Relaxed structures: Zn0.1875Cd0.8125Se/Zn0.1875Cd0.8125S0.9375Se0.0625 on InP(001)

Each layer is strained to the substrate's lattice, and an alloy is one quasirandom cell.

A superlattice of the two layers (Cd39S22Se26Zn9), relaxed in r2SCAN:
96
Lattice="8.3226 0 0 0 8.3226 0 0 0 35.5467" pbc="T T T"
Cd 0.035 4.178 0.698
Cd 4.116 4.189 0.703
Zn 0.03 8.296 0.712
Cd 4.137 8.301 0.759
Se 1.95 8.315 2.233
Se 6.374 8.287 2.169
Se 2.066 4.157 2.338
Se 6.246 4.173 2.253
Cd 6.326 2.046 3.801
Cd 1.999 2.042 3.88
Cd 1.996 6.269 3.885
Cd 6.326 6.256 3.851
Se 4.183 2.065 5.327
Se 4.17 6.246 5.345
Se 8.299 2.071 5.576
Se 8.311 6.235 5.595
Cd 4.164 0.001 6.934
Zn 8.314 4.147 6.934
Cd 4.164 4.15 6.926
Zn 8.313 8.321 6.93
Se 1.962 4.157 8.392
Se 6.357 4.159 8.401
Se 1.965 8.32 8.375
Se 6.352 8.319 8.385
Cd 2.015 2.068 9.997
Cd 6.31 2.067 9.998
Cd 2.013 6.25 10.001
Cd 6.311 6.25 10.002
Se 4.164 2.096 11.511
Se 4.165 6.223 11.519
Se 0 1.977 11.69
Se 8.321 6.35 11.701
Cd 4.174 0.002 13.104
Zn 8.322 0.009 13.146
Cd 4.185 4.155 13.154
Cd 8.311 4.159 13.158
Se 1.984 0.009 14.579
Se 6.351 0.022 14.605
Se 2.083 4.155 14.729
Se 6.254 4.141 14.784
Cd 2.035 6.291 16.245
Cd 2.043 2.033 16.268
Cd 6.308 2.017 16.348
Cd 6.304 6.306 16.274
Se 4.142 2.076 17.841
Se 4.157 6.255 17.782
Se 0.022 6.356 17.937
Se 0.054 1.964 17.993
Cd 0.027 4.182 19.436
Cd 4.132 4.192 19.41
Zn 0.093 8.294 19.437
Cd 4.068 8.299 19.413
Se 6.345 0.018 20.753
S 6.232 4.149 20.83
S 2.088 4.287 20.923
S 1.967 8.207 20.858
Cd 2.062 2.073 22.211
Zn 2.054 6.257 22.22
Cd 6.247 2.116 22.337
Cd 6.24 6.213 22.282
S 4.014 6.253 23.544
S 0.126 6.237 23.568
S 0.037 2.094 23.732
S 4.115 2.095 23.709
Cd 0.044 4.222 25.105
Cd 4.098 4.23 25.107
Cd 0.048 8.272 25.084
Cd 4.111 8.279 25.08
S 6.242 4.174 26.496
S 6.24 8.316 26.462
S 2.061 4.297 26.633
S 2.081 8.206 26.602
Cd 2.071 2.081 27.901
Cd 6.275 2.065 27.942
Zn 2.062 6.264 27.923
Cd 6.264 6.262 27.946
S 4.032 6.218 29.192
S 4.15 2.117 29.338
S 0.133 6.344 29.274
S 0.038 1.977 29.417
Zn 0.122 8.274 30.629
Cd 0.048 4.209 30.693
Cd 4.048 8.28 30.656
Cd 4.099 4.221 30.761
Se 6.359 8.281 31.925
S 6.259 4.181 32.1
S 1.955 8.191 32.096
S 2.043 4.283 32.261
Cd 2.029 2.024 33.472
Cd 6.284 2.063 33.489
Zn 2.022 6.284 33.508
Cd 6.276 6.242 33.567
S 4.019 6.267 34.777
S 4.153 2.065 34.86
S 0.125 6.36 34.913
S 0.002 1.949 34.996
